Relaxed structures from a DFT study of cyclo[CH(CH2CH3)CH2CH2CH2CH2] adsorbed on Ni(111)

They can include metastable forms and reference structures, such as a clean host or a free molecule. Learned potentials proposed many of the starting structures, and made any amorphous part.

A slab (C7H14Ni64, net moment 39.6 μB), relaxed in rev-vdW-DF2 with the first 32 atoms held:
85
Lattice="9.8909 0 0 -4.9455 8.5658 0 0 0 25" pbc="T T F"
Ni 0 0 6
Ni 2.473 0 6
Ni 4.946 0 6
Ni 7.418 0 6
Ni -1.236 2.141 6
Ni 1.236 2.141 6
Ni 3.709 2.141 6
Ni 6.182 2.141 6
Ni -2.473 4.283 6
Ni 0 4.283 6
Ni 2.473 4.283 6
Ni 4.946 4.283 6
Ni -3.709 6.424 6
Ni -1.236 6.424 6
Ni 1.236 6.424 6
Ni 3.709 6.424 6
Ni 0 1.428 8.019
Ni 2.473 1.428 8.019
Ni 4.946 1.428 8.019
Ni 7.418 1.428 8.019
Ni -1.236 3.569 8.019
Ni 1.236 3.569 8.019
Ni 3.709 3.569 8.019
Ni 6.182 3.569 8.019
Ni -2.473 5.71 8.019
Ni 0 5.71 8.019
Ni 2.473 5.71 8.019
Ni 4.946 5.71 8.019
Ni -3.709 7.852 8.019
Ni -1.236 7.852 8.019
Ni 1.236 7.852 8.019
Ni 3.709 7.852 8.019
Ni 1.24 0.712 10.031
Ni 3.713 0.712 10.032
Ni 6.185 0.713 10.031
Ni 8.657 0.712 10.029
Ni 0.003 2.853 10.033
Ni 2.476 2.853 10.032
Ni 4.95 2.852 10.033
Ni 7.421 2.855 10.04
Ni -1.235 4.993 10.036
Ni 1.24 4.995 10.031
Ni 3.712 4.994 10.03
Ni 6.186 4.994 10.035
Ni -2.47 7.135 10.033
Ni 0.004 7.136 10.03
Ni 2.476 7.135 10.029
Ni 4.948 7.135 10.03
Ni 2.477 0.002 12.029
Ni -1.227 2.133 12.031
Ni 1.243 2.139 12.031
Ni 3.709 2.139 12.032
Ni 6.178 2.134 12.035
Ni -2.472 4.286 12.05
Ni 0.009 4.281 12.028
Ni 2.475 4.281 12.033
Ni 4.94 4.28 12.024
Ni -3.711 6.429 12.032
Ni -1.229 6.428 12.025
Ni 1.239 6.421 12.032
Ni 3.708 6.421 12.027
Ni -4.942 8.565 12.023
Ni 0.001 8.562 12.03
Ni 2.475 8.558 12.022
H -2.545 4.463 14.089
H 8.648 1.779 14.315
H 6.342 1.876 14.366
H 5.974 6.65 14.357
H -0.31 3.903 14.897
C -2.426 4.431 15.216
H -1.529 6.385 15.221
C 8.301 2.14 15.31
H 5.342 3.821 15.345
C 6.753 2.124 15.371
C -3.663 6.66 15.438
C -1.171 3.608 15.522
C -2.383 5.874 15.703
H -3.561 7.717 15.729
C 6.33 3.552 15.751
H 8.763 1.464 16.045
H 5.363 6.237 15.972
H 6.354 1.361 16.054
H -0.883 3.782 16.574
H 6.28 3.665 16.85
H -2.168 5.868 16.788

A slab (C7H14Ni64, net moment 39.6 μB), relaxed in rev-vdW-DF2 with the first 32 atoms held:
85
Lattice="9.8909 0 0 -4.9455 8.5658 0 0 0 25" pbc="T T F"
Ni 0 0 6
Ni 2.473 0 6
Ni 4.946 0 6
Ni 7.418 0 6
Ni -1.236 2.141 6
Ni 1.236 2.141 6
Ni 3.709 2.141 6
Ni 6.182 2.141 6
Ni -2.473 4.283 6
Ni 0 4.283 6
Ni 2.473 4.283 6
Ni 4.946 4.283 6
Ni -3.709 6.424 6
Ni -1.236 6.424 6
Ni 1.236 6.424 6
Ni 3.709 6.424 6
Ni 0 1.428 8.019
Ni 2.473 1.428 8.019
Ni 4.946 1.428 8.019
Ni 7.418 1.428 8.019
Ni -1.236 3.569 8.019
Ni 1.236 3.569 8.019
Ni 3.709 3.569 8.019
Ni 6.182 3.569 8.019
Ni -2.473 5.71 8.019
Ni 0 5.71 8.019
Ni 2.473 5.71 8.019
Ni 4.946 5.71 8.019
Ni -3.709 7.852 8.019
Ni -1.236 7.852 8.019
Ni 1.236 7.852 8.019
Ni 3.709 7.852 8.019
Ni 1.24 0.71 10.032
Ni 3.713 0.71 10.032
Ni 6.186 0.711 10.031
Ni 8.658 0.71 10.03
Ni 0.004 2.853 10.032
Ni 2.476 2.852 10.031
Ni 4.949 2.853 10.033
Ni 7.422 2.855 10.036
Ni -1.234 4.993 10.036
Ni 1.239 4.995 10.03
Ni 3.714 4.995 10.029
Ni 6.187 4.993 10.04
Ni -2.47 7.135 10.033
Ni 0.004 7.136 10.03
Ni 2.476 7.136 10.03
Ni 4.95 7.135 10.031
Ni -1.23 2.13 12.024
Ni 1.242 2.135 12.028
Ni 3.71 2.135 12.029
Ni 6.182 2.132 12.026
Ni -2.465 4.278 12.05
Ni 0.011 4.28 12.033
Ni 2.476 4.279 12.023
Ni 4.939 4.278 12.031
Ni -3.707 6.429 12.034
Ni -1.231 6.428 12.025
Ni 1.24 6.425 12.028
Ni 3.708 6.425 12.023
Ni -4.943 8.564 12.031
Ni -2.469 8.564 12.033
Ni 0.003 8.563 12.033
Ni 2.476 8.563 12.032
H -2.287 4.197 14.084
H 4.634 4.398 14.301
H 0.287 4.292 14.367
H 5.868 6.345 14.448
H 6 2.503 14.813
H -1.133 2.307 15.127
C 7.514 4.058 15.205
C 5.112 4.475 15.304
C 0.171 4.006 15.434
C 5.872 5.821 15.428
H -1.843 6.192 15.435
C 6.172 3.37 15.476
C -1.151 3.277 15.658
H 1.034 3.373 15.688
C -2.574 5.455 15.802
H 4.29 4.381 16.029
H 0.237 4.934 16.021
H 5.407 6.514 16.144
H 6.174 2.989 16.513
H -1.266 3.039 16.732
H -2.458 5.391 16.901

A slab (C7H14Ni64, net moment 39.6 μB), relaxed in rev-vdW-DF2 with the first 32 atoms held:
85
Lattice="9.8909 0 0 -4.9455 8.5658 0 0 0 25" pbc="T T F"
Ni 0 0 6
Ni 2.473 0 6
Ni 4.946 0 6
Ni 7.418 0 6
Ni -1.236 2.141 6
Ni 1.236 2.141 6
Ni 3.709 2.141 6
Ni 6.182 2.141 6
Ni -2.473 4.283 6
Ni 0 4.283 6
Ni 2.473 4.283 6
Ni 4.946 4.283 6
Ni -3.709 6.424 6
Ni -1.236 6.424 6
Ni 1.236 6.424 6
Ni 3.709 6.424 6
Ni 0 1.428 8.019
Ni 2.473 1.428 8.019
Ni 4.946 1.428 8.019
Ni 7.418 1.428 8.019
Ni -1.236 3.569 8.019
Ni 1.236 3.569 8.019
Ni 3.709 3.569 8.019
Ni 6.182 3.569 8.019
Ni -2.473 5.71 8.019
Ni 0 5.71 8.019
Ni 2.473 5.71 8.019
Ni 4.946 5.71 8.019
Ni -3.709 7.852 8.019
Ni -1.236 7.852 8.019
Ni 1.236 7.852 8.019
Ni 3.709 7.852 8.019
Ni 1.239 0.711 10.03
Ni 3.713 0.712 10.032
Ni 6.186 0.711 10.03
Ni 8.658 0.712 10.03
Ni 0.003 2.854 10.036
Ni 2.476 2.853 10.032
Ni 4.949 2.853 10.031
Ni 7.423 2.854 10.034
Ni -1.232 4.995 10.037
Ni 1.239 4.994 10.031
Ni 3.713 4.995 10.031
Ni 6.186 4.994 10.033
Ni -2.468 7.135 10.034
Ni 0.002 7.135 10.034
Ni 2.477 7.136 10.03
Ni 4.949 7.136 10.03
Ni 2.474 0.003 12.027
Ni 4.949 0.002 12.028
Ni 1.244 2.135 12.028
Ni 3.712 2.139 12.033
Ni 6.179 2.136 12.024
Ni 8.657 2.132 12.032
Ni 0.012 4.28 12.035
Ni 2.481 4.279 12.027
Ni 4.945 4.28 12.029
Ni 7.414 4.281 12.036
Ni -1.234 6.427 12.043
Ni 1.246 6.425 12.023
Ni 3.712 6.423 12.031
Ni 6.178 6.424 12.025
Ni -4.941 8.562 12.029
Ni 2.475 8.562 12.028
H -1.282 6.347 14.168
H 8.363 2.045 14.348
H 7.434 4.159 14.265
H 0.313 4.495 14.256
H 0.739 2.224 15.061
H -3.556 6.38 15.221
C -1.436 2.542 15.338
C -2.163 3.907 15.315
C -1.375 6.371 15.287
H -2.825 7.996 15.266
C 0.198 4.34 15.359
C -2.729 6.968 15.649
H -0.559 7.032 15.627
C 0.047 2.847 15.652
H 1.078 4.807 15.829
C -1.138 4.952 15.794
H 6.794 3.913 15.894
H 8.013 1.842 16.063
H 0.263 2.653 16.715
H -2.868 7 16.742
H -1.157 4.976 16.904

A slab (C7H14Ni64, net moment 39.6 μB), relaxed in rev-vdW-DF2 with the first 32 atoms held:
85
Lattice="9.8909 0 0 -4.9455 8.5658 0 0 0 25" pbc="T T F"
Ni 0 0 6
Ni 2.473 0 6
Ni 4.946 0 6
Ni 7.418 0 6
Ni -1.236 2.141 6
Ni 1.236 2.141 6
Ni 3.709 2.141 6
Ni 6.182 2.141 6
Ni -2.473 4.283 6
Ni 0 4.283 6
Ni 2.473 4.283 6
Ni 4.946 4.283 6
Ni -3.709 6.424 6
Ni -1.236 6.424 6
Ni 1.236 6.424 6
Ni 3.709 6.424 6
Ni 0 1.428 8.019
Ni 2.473 1.428 8.019
Ni 4.946 1.428 8.019
Ni 7.418 1.428 8.019
Ni -1.236 3.569 8.019
Ni 1.236 3.569 8.019
Ni 3.709 3.569 8.019
Ni 6.182 3.569 8.019
Ni -2.473 5.71 8.019
Ni 0 5.71 8.019
Ni 2.473 5.71 8.019
Ni 4.946 5.71 8.019
Ni -3.709 7.852 8.019
Ni -1.236 7.852 8.019
Ni 1.236 7.852 8.019
Ni 3.709 7.852 8.019
Ni 1.239 0.712 10.031
Ni 3.713 0.711 10.03
Ni 6.186 0.711 10.03
Ni 8.657 0.711 10.031
Ni 0.003 2.853 10.031
Ni 2.476 2.853 10.033
Ni 4.95 2.853 10.033
Ni 7.422 2.854 10.033
Ni -1.234 4.996 10.035
Ni 1.24 4.996 10.031
Ni 3.713 4.995 10.031
Ni 6.186 4.995 10.038
Ni -2.469 7.135 10.035
Ni 0.001 7.135 10.034
Ni 2.476 7.137 10.029
Ni 4.951 7.135 10.033
Ni 0.002 0.001 12.029
Ni 2.474 0.006 12.024
Ni 4.951 0.003 12.027
Ni -1.231 2.135 12.027
Ni 1.24 2.139 12.032
Ni 3.711 2.138 12.031
Ni 6.183 2.135 12.028
Ni -2.466 4.274 12.036
Ni 0.01 4.277 12.024
Ni 2.474 4.28 12.03
Ni 4.94 4.277 12.031
Ni -3.71 6.427 12.037
Ni -1.231 6.425 12.044
Ni 1.243 6.422 12.028
Ni 3.707 6.425 12.023
Ni 2.475 8.564 12.032
H -1.329 6.444 14.176
H -2.134 4.134 14.266
H 6.08 6.349 14.263
H 4.7 4.496 14.37
H 6.005 2.629 15.068
H -2.447 8.428 15.222
H 4.263 0.042 15.277
C 6.007 5.98 15.317
C -1.359 6.537 15.294
C -2.326 4.157 15.368
C 5.188 4.669 15.354
H -0.378 6.164 15.638
C 6.197 3.538 15.662
C -1.525 8.009 15.656
H -1.481 3.631 15.839
C -2.467 5.62 15.8
H 5.544 6.799 15.886
H 4.37 4.705 16.089
H 6.14 3.25 16.724
H -1.573 8.145 16.748
H -2.46 5.65 16.91

A slab (C7H14Ni64, net moment 39.6 μB), relaxed in rev-vdW-DF2 with the first 32 atoms held:
85
Lattice="9.8909 0 0 -4.9455 8.5658 0 0 0 25" pbc="T T F"
Ni 0 0 6
Ni 2.473 0 6
Ni 4.946 0 6
Ni 7.418 0 6
Ni -1.236 2.141 6
Ni 1.236 2.141 6
Ni 3.709 2.141 6
Ni 6.182 2.141 6
Ni -2.473 4.283 6
Ni 0 4.283 6
Ni 2.473 4.283 6
Ni 4.946 4.283 6
Ni -3.709 6.424 6
Ni -1.236 6.424 6
Ni 1.236 6.424 6
Ni 3.709 6.424 6
Ni 0 1.428 8.019
Ni 2.473 1.428 8.019
Ni 4.946 1.428 8.019
Ni 7.418 1.428 8.019
Ni -1.236 3.569 8.019
Ni 1.236 3.569 8.019
Ni 3.709 3.569 8.019
Ni 6.182 3.569 8.019
Ni -2.473 5.71 8.019
Ni 0 5.71 8.019
Ni 2.473 5.71 8.019
Ni 4.946 5.71 8.019
Ni -3.709 7.852 8.019
Ni -1.236 7.852 8.019
Ni 1.236 7.852 8.019
Ni 3.709 7.852 8.019
Ni 1.24 0.713 10.03
Ni 3.715 0.71 10.034
Ni 6.185 0.71 10.034
Ni 8.658 0.711 10.032
Ni 0.005 2.853 10.031
Ni 2.476 2.852 10.029
Ni 4.948 2.853 10.03
Ni 7.423 2.853 10.031
Ni -1.232 4.994 10.031
Ni 1.24 4.997 10.033
Ni 3.713 4.995 10.031
Ni 6.186 4.995 10.033
Ni -2.469 7.136 10.03
Ni 0.004 7.137 10.035
Ni 2.476 7.137 10.038
Ni 4.949 7.136 10.033
Ni 4.946 0 12.043
Ni 7.426 0.005 12.036
Ni -1.23 2.144 12.027
Ni 1.24 2.139 12.032
Ni 3.71 2.143 12.027
Ni 6.185 2.148 12.023
Ni -2.469 4.281 12.032
Ni 0.002 4.278 12.029
Ni 2.477 4.275 12.023
Ni 4.951 4.28 12.03
Ni -3.704 6.421 12.031
Ni -1.239 6.417 12.024
Ni 1.237 6.418 12.038
Ni 3.72 6.417 12.031
Ni -4.937 8.564 12.028
Ni -2.475 8.563 12.026
H 0.045 8.491 14.167
H 7.398 0.355 14.263
H 1.341 6.374 14.252
H 3.631 6.073 14.367
H 4.62 8.126 15.067
H -1.145 6.548 15.214
C 3.24 6.415 15.349
C 1.696 6.489 15.308
H -2.162 8.001 15.262
C -0.025 8.42 15.286
C 7.47 0.174 15.366
H 4.768 0.892 15.628
C -1.23 7.558 15.645
C 3.732 7.848 15.659
H 7.514 1.167 15.839
C 1.316 7.9 15.793
H 1.205 5.683 15.874
H 3.605 5.684 16.085
H -1.328 7.452 16.738
H 4.01 7.938 16.722
H 1.284 7.889 16.903
